Relaxed structures from a DFT study of C on Si's site next to a vacancy of Si in SiC (P63mc); 4H polytype

They can include metastable forms, forms that only their symmetry keeps from distorting, and reference structures, such as a clean host or a free molecule. Many lattices were held, and may come from another functional. Learned potentials proposed many of the starting structures, and made any amorphous part.

A supercell with the defect (49 C and 46 Si atoms, charge -1, net moment 3 μB), relaxed in r2SCAN:
95
Lattice="9.2337 5.3311 0 -9.2337 5.3311 0 0 5.3311 10.0772" pbc="T T T"
Si 1.535 2.665 0
Si 4.621 2.682 0.005
Si -6.157 5.336 0
Si 3.088 5.326 0.011
Si -1.542 8.003 0.007
Si 4.622 7.996 0.013
C -1.548 2.638 1.841
C -0.027 10.663 1.846
C 1.532 2.664 1.896
C -6.158 5.331 1.896
C -3.08 5.33 1.884
C -0.005 5.323 1.888
C 3.065 5.327 1.903
C -4.626 7.99 1.897
C -1.535 7.985 1.894
C 1.536 7.993 1.888
C 4.614 8.006 1.903
C 6.145 5.318 2.042
Si -0.013 1.766 2.5
Si -4.611 4.448 2.535
Si -1.545 4.425 2.497
Si 1.529 4.443 2.532
Si 4.615 4.44 2.514
Si -6.16 7.108 2.524
Si -3.079 7.107 2.518
Si -0.002 7.101 2.518
Si 3.081 7.107 2.523
Si 6.151 7.088 2.497
Si -1.554 9.765 2.505
Si 1.526 9.776 2.5
C -1.536 4.435 4.398
C 1.523 4.449 4.439
C -6.159 7.11 4.419
C -3.075 7.109 4.412
C 0.008 7.105 4.408
C 3.086 7.113 4.419
C 6.161 7.113 4.417
C -1.526 9.749 4.438
C -4.632 9.768 4.426
C 1.543 9.777 4.404
C 4.641 9.791 4.444
C -0.003 12.431 4.404
Si 3.074 5.334 5.047
Si -7.702 7.998 5.042
Si -4.618 7.998 5.043
Si 1.544 8 5.035
Si 4.631 8.007 5.047
Si 7.695 7.994 5.037
Si -3.076 10.656 5.027
Si 0.001 10.654 5.041
Si 3.087 10.667 5.044
Si -0.027 5.346 5.056
Si -3.036 5.353 5.076
Si -1.532 7.965 5.058
C -4.615 8 6.924
C 1.554 8.007 6.924
C 4.646 8.029 6.929
C -3.065 10.638 6.924
C 0.003 10.641 6.928
C -6.177 10.675 6.933
C 3.117 10.672 6.927
C -1.531 13.325 6.92
C 1.525 13.351 6.93
C -2.894 5.435 7.006
C -0.14 5.426 6.965
C -1.526 7.825 6.966
C -1.488 6.252 7.54
Si 1.503 6.241 7.565
Si -3.067 8.841 7.558
Si -0.002 8.847 7.561
Si -6.154 8.892 7.563
Si 3.095 8.897 7.563
Si 6.204 8.936 7.596
Si -1.535 11.549 7.561
Si -4.61 11.563 7.564
Si 1.551 11.553 7.567
Si 4.684 11.567 7.594
Si -0.035 14.251 7.56
C -1.357 6.326 9.107
C 6.16 8.737 9.418
C -3.089 8.894 9.447
C 4.483 11.633 9.421
C -0.001 14.205 9.448
C 1.543 6.223 9.456
C -6.158 8.895 9.459
C 0.002 8.89 9.452
C 3.072 8.885 9.458
C -4.626 11.55 9.457
C -1.531 11.542 9.455
C 1.532 11.546 9.46
Si -0.035 5.326 10.005
Si -1.56 7.972 10.003
Si -3.08 10.667 10.068
Si -0.001 10.658 10.073
Si 1.542 13.324 10.071

A supercell with the defect (49 C and 46 Si atoms, charge -1, net moment 3 μB), relaxed in HSE06:
95
Lattice="9.2337 5.3311 0 -9.2337 5.3311 0 0 5.3311 10.0772" pbc="T T T"
Si 1.535 2.665 0
Si 4.619 2.681 0.005
Si -6.157 5.336 0
Si 3.086 5.326 0.011
Si -1.542 8.002 0.007
Si 4.621 7.997 0.013
C -1.548 2.637 1.84
C -0.028 10.663 1.845
C 1.532 2.664 1.896
C -6.159 5.33 1.897
C -3.081 5.329 1.884
C -0.006 5.323 1.889
C 3.065 5.327 1.904
C -4.626 7.989 1.897
C -1.535 7.984 1.895
C 1.536 7.993 1.888
C 4.614 8.006 1.904
C 6.144 5.317 2.042
Si -0.013 1.766 2.5
Si -4.611 4.448 2.536
Si -1.545 4.424 2.496
Si 1.528 4.442 2.533
Si 4.613 4.439 2.515
Si -6.16 7.107 2.525
Si -3.079 7.107 2.518
Si -0.002 7.101 2.518
Si 3.08 7.107 2.523
Si 6.151 7.088 2.499
Si -1.553 9.763 2.508
Si 1.525 9.776 2.5
C -1.536 4.434 4.397
C 1.522 4.45 4.44
C -6.16 7.11 4.42
C -3.076 7.109 4.412
C 0.008 7.105 4.408
C 3.086 7.113 4.42
C 6.161 7.113 4.417
C -1.525 9.747 4.439
C -4.633 9.768 4.427
C 1.543 9.777 4.404
C 4.642 9.791 4.445
C -0.003 12.43 4.405
Si 3.073 5.334 5.048
Si -7.703 7.998 5.042
Si -4.618 7.998 5.043
Si 1.544 8 5.035
Si 4.631 8.007 5.047
Si 7.695 7.994 5.037
Si -3.076 10.655 5.026
Si 0.002 10.653 5.041
Si 3.087 10.667 5.044
Si -0.028 5.346 5.057
Si -3.035 5.354 5.077
Si -1.532 7.964 5.059
C -4.616 8 6.924
C 1.554 8.007 6.924
C 4.647 8.03 6.93
C -3.065 10.637 6.924
C 0.003 10.639 6.929
C -6.178 10.676 6.933
C 3.118 10.672 6.928
C -1.531 13.325 6.92
C 1.523 13.352 6.931
C -2.882 5.442 7.009
C -0.15 5.432 6.968
C -1.526 7.814 6.969
C -1.489 6.251 7.532
Si 1.5 6.242 7.565
Si -3.065 8.839 7.557
Si -0.003 8.844 7.562
Si -6.154 8.892 7.564
Si 3.095 8.898 7.563
Si 6.205 8.939 7.594
Si -1.535 11.549 7.561
Si -4.609 11.563 7.564
Si 1.551 11.553 7.567
Si 4.687 11.567 7.593
Si -0.036 14.253 7.56
C -1.353 6.329 9.098
C 6.159 8.739 9.419
C -3.089 8.894 9.446
C 4.483 11.632 9.421
C -0.001 14.205 9.448
C 1.544 6.223 9.457
C -6.158 8.896 9.459
C 0.002 8.891 9.452
C 3.071 8.884 9.458
C -4.626 11.55 9.457
C -1.531 11.542 9.455
C 1.532 11.546 9.46
Si -0.034 5.327 10.003
Si -1.558 7.973 10
Si -3.08 10.668 10.067
Si -0.001 10.659 10.072
Si 1.542 13.324 10.071

A supercell with the defect (49 C and 46 Si atoms, charge -1, net moment 3 μB), relaxed in PBEsol:
95
Lattice="9.2337 5.3311 0 -9.2337 5.3311 0 0 5.3311 10.0772" pbc="T T T"
Si 1.534 2.664 0
Si 4.621 2.686 0.004
Si -6.157 5.336 0.001
Si 3.092 5.326 0.011
Si -1.543 8.007 0.006
Si 4.625 7.993 0.012
C -1.548 2.637 1.838
C -0.028 10.663 1.844
C 1.531 2.664 1.897
C -6.159 5.33 1.897
C -3.081 5.33 1.883
C -0.006 5.323 1.888
C 3.064 5.327 1.904
C -4.627 7.989 1.897
C -1.535 7.984 1.894
C 1.536 7.993 1.888
C 4.614 8.007 1.904
C 6.144 5.317 2.038
Si -0.014 1.765 2.5
Si -4.611 4.449 2.536
Si -1.546 4.424 2.494
Si 1.527 4.442 2.533
Si 4.612 4.439 2.513
Si -6.161 7.107 2.524
Si -3.079 7.106 2.517
Si -0.002 7.1 2.518
Si 3.08 7.107 2.523
Si 6.151 7.089 2.497
Si -1.552 9.763 2.507
Si 1.524 9.776 2.499
C -1.537 4.434 4.394
C 1.521 4.45 4.441
C -6.16 7.11 4.419
C -3.076 7.109 4.41
C 0.008 7.104 4.408
C 3.087 7.114 4.42
C 6.161 7.113 4.416
C -1.525 9.747 4.439
C -4.632 9.768 4.426
C 1.544 9.777 4.403
C 4.643 9.793 4.445
C -0.003 12.43 4.404
Si 3.072 5.335 5.048
Si -7.703 7.998 5.042
Si -4.618 7.997 5.043
Si 1.544 8 5.035
Si 4.631 8.008 5.046
Si 7.695 7.995 5.036
Si -3.076 10.656 5.024
Si 0.002 10.654 5.042
Si 3.087 10.667 5.044
Si -0.029 5.345 5.059
Si -3.034 5.353 5.078
Si -1.533 7.963 5.061
C -4.615 7.999 6.924
C 1.554 8.007 6.923
C 4.649 8.032 6.93
C -3.064 10.636 6.923
C 0.002 10.638 6.93
C -6.179 10.676 6.934
C 3.121 10.673 6.928
C -1.532 13.326 6.919
C 1.523 13.352 6.931
C -2.875 5.446 7.007
C -0.157 5.435 6.971
C -1.527 7.807 6.972
C -1.491 6.251 7.536
Si 1.497 6.24 7.565
Si -3.064 8.839 7.556
Si -0.006 8.842 7.561
Si -6.153 8.891 7.564
Si 3.095 8.897 7.563
Si 6.205 8.943 7.597
Si -4.609 11.564 7.563
Si -1.535 11.551 7.56
Si 1.553 11.553 7.567
Si 4.691 11.564 7.597
Si -0.036 14.255 7.559
C -1.361 6.324 9.094
C 6.159 8.754 9.423
C -3.089 8.897 9.446
C 4.499 11.624 9.427
C 0.001 14.204 9.447
C 1.542 6.221 9.457
C -6.155 8.894 9.459
C 0 8.889 9.452
C 3.07 8.884 9.458
C -1.531 11.545 9.455
C 1.535 11.545 9.46
C -4.625 11.552 9.456
Si -0.043 5.329 10.001
Si -1.562 7.965 9.999
Si -3.079 10.669 10.066
Si -0.001 10.659 10.073
Si 1.544 13.324 10.071

A supercell with the defect (49 C and 46 Si atoms, charge -1, net moment 3 μB), relaxed in RPBE:
95
Lattice="9.2337 5.3311 0 -9.2337 5.3311 0 0 5.3311 10.0772" pbc="T T T"
Si 1.534 2.664 0
Si 4.623 2.687 0.004
Si -6.156 5.336 0
Si 3.093 5.326 0.011
Si -1.545 8.009 0.006
Si 4.626 7.991 0.012
C -1.548 2.637 1.839
C -0.028 10.663 1.844
C 1.531 2.664 1.897
C -6.159 5.33 1.897
C -3.081 5.33 1.884
C -0.006 5.323 1.889
C 3.065 5.327 1.904
C -4.627 7.989 1.896
C -1.536 7.984 1.894
C 1.536 7.993 1.889
C 4.614 8.006 1.904
C 6.144 5.317 2.024
Si -0.014 1.765 2.501
Si -4.611 4.448 2.536
Si -1.546 4.424 2.495
Si 1.528 4.442 2.533
Si 4.614 4.44 2.512
Si -6.161 7.107 2.524
Si -3.079 7.107 2.518
Si -0.002 7.101 2.518
Si 3.08 7.107 2.524
Si 6.151 7.087 2.495
Si -1.554 9.764 2.505
Si 1.524 9.777 2.5
C -1.537 4.434 4.395
C 1.522 4.45 4.44
C -6.16 7.11 4.419
C -3.076 7.109 4.41
C 0.008 7.105 4.409
C 3.086 7.114 4.42
C 6.161 7.112 4.414
C -1.526 9.748 4.437
C -4.631 9.768 4.424
C 1.544 9.777 4.403
C 4.642 9.792 4.444
C -0.003 12.43 4.404
Si 3.073 5.334 5.047
Si -7.703 7.998 5.042
Si -4.617 7.997 5.043
Si 1.544 8 5.035
Si 4.631 8.007 5.046
Si 7.694 7.995 5.036
Si -3.076 10.656 5.024
Si 0.002 10.654 5.041
Si 3.087 10.667 5.044
Si -0.028 5.345 5.059
Si -3.036 5.353 5.078
Si -1.533 7.965 5.06
C -4.615 7.998 6.925
C 1.554 8.007 6.924
C 4.648 8.031 6.93
C -3.065 10.637 6.923
C 0.002 10.639 6.93
C -6.178 10.675 6.934
C 3.12 10.672 6.929
C -1.533 13.326 6.92
C 1.523 13.351 6.931
C -2.883 5.441 7.007
C -0.151 5.431 6.97
C -1.528 7.814 6.971
C -1.493 6.249 7.54
Si 1.499 6.239 7.565
Si -3.064 8.841 7.557
Si -0.006 8.844 7.561
Si -6.153 8.89 7.564
Si 3.094 8.897 7.564
Si 6.203 8.942 7.598
Si -4.609 11.564 7.563
Si -1.536 11.551 7.561
Si 1.552 11.553 7.567
Si 4.689 11.563 7.598
Si -0.035 14.254 7.56
C -1.368 6.32 9.106
C 6.159 8.765 9.426
C -3.089 8.896 9.446
C 4.507 11.619 9.43
C 0.001 14.204 9.448
C 1.542 6.221 9.457
C -6.155 8.893 9.459
C 0 8.889 9.452
C 3.07 8.884 9.458
C -1.532 11.546 9.455
C 1.536 11.545 9.46
C -4.625 11.553 9.456
Si -0.041 5.328 10.004
Si -1.562 7.966 10.001
Si -3.079 10.669 10.067
Si -0.001 10.659 10.073
Si 1.543 13.324 10.071
